Relaxed structures: Fm-3m SrSe(100) on P4/nmm BaHBr(001)

1 cell of SrSe(100) on 1 of BaHBr(001), with [01-1] along [100]; the film is strained by +2.2% and +2.2% in the plane and −0.5% along its normal. The learned potential PET-MAD placed the film on the substrate, for up to three pairs of terminations. DFT then relaxed up to 6 Å on each side of the interface, with the rest of the substrate held and the rest of the film rigid, and the same atoms of each slab alone.

The interface (6 Ba, 6 Br, 6 H, 6 Se and 6 Sr atoms), relaxed in r2SCAN+rVV10:
30
Lattice="4.5178 0 0 0 4.5178 0 0 0 51.2" pbc="T T F"
Br 2.258 0.002 6.614
Ba 0 2.261 7.788
H 0 0 9.199
H 2.254 2.257 9.199
Ba 2.254 0.003 10.617
Br 0 2.259 11.703
Br 2.259 0 13.993
Ba 0 2.259 15.089
H 0 0 16.517
H 2.259 2.259 16.517
Ba 2.259 0 17.945
Br 0 2.259 19.041
Br 2.259 0 21.331
Ba 0.002 2.262 22.416
H 0.003 0.004 23.843
H 2.261 2.264 23.843
Ba 2.262 0.007 25.278
Br 0.004 2.266 26.159
Se 2.275 0.016 29.002
Sr 0.019 2.276 29.155
Sr 2.279 0.017 32.152
Se 0.02 2.277 32.202
Se 2.28 0.017 35.28
Sr 0.021 2.276 35.28
Sr 2.28 0.017 38.39
Se 0.021 2.276 38.39
Se 2.279 0.02 41.483
Sr 0.028 2.281 41.508
Sr 2.281 0.02 44.522
Se 0.02 2.279 44.604

The strained slab of Fm-3m SrSe(100) alone (6 Se and 6 Sr atoms), relaxed in r2SCAN+rVV10:
12
Lattice="4.5178 0 0 0 4.5178 0 0 0 28.8" pbc="T T F"
Se 2.284 0.019 6.632
Sr 0.027 2.277 6.713
Sr 2.285 0.018 9.726
Se 0.025 2.278 9.752
Se 2.284 0.016 12.844
Sr 0.026 2.275 12.844
Sr 2.284 0.016 15.954
Se 0.026 2.275 15.954
Se 2.284 0.019 19.047
Sr 0.032 2.28 19.073
Sr 2.286 0.019 22.087
Se 0.025 2.278 22.168
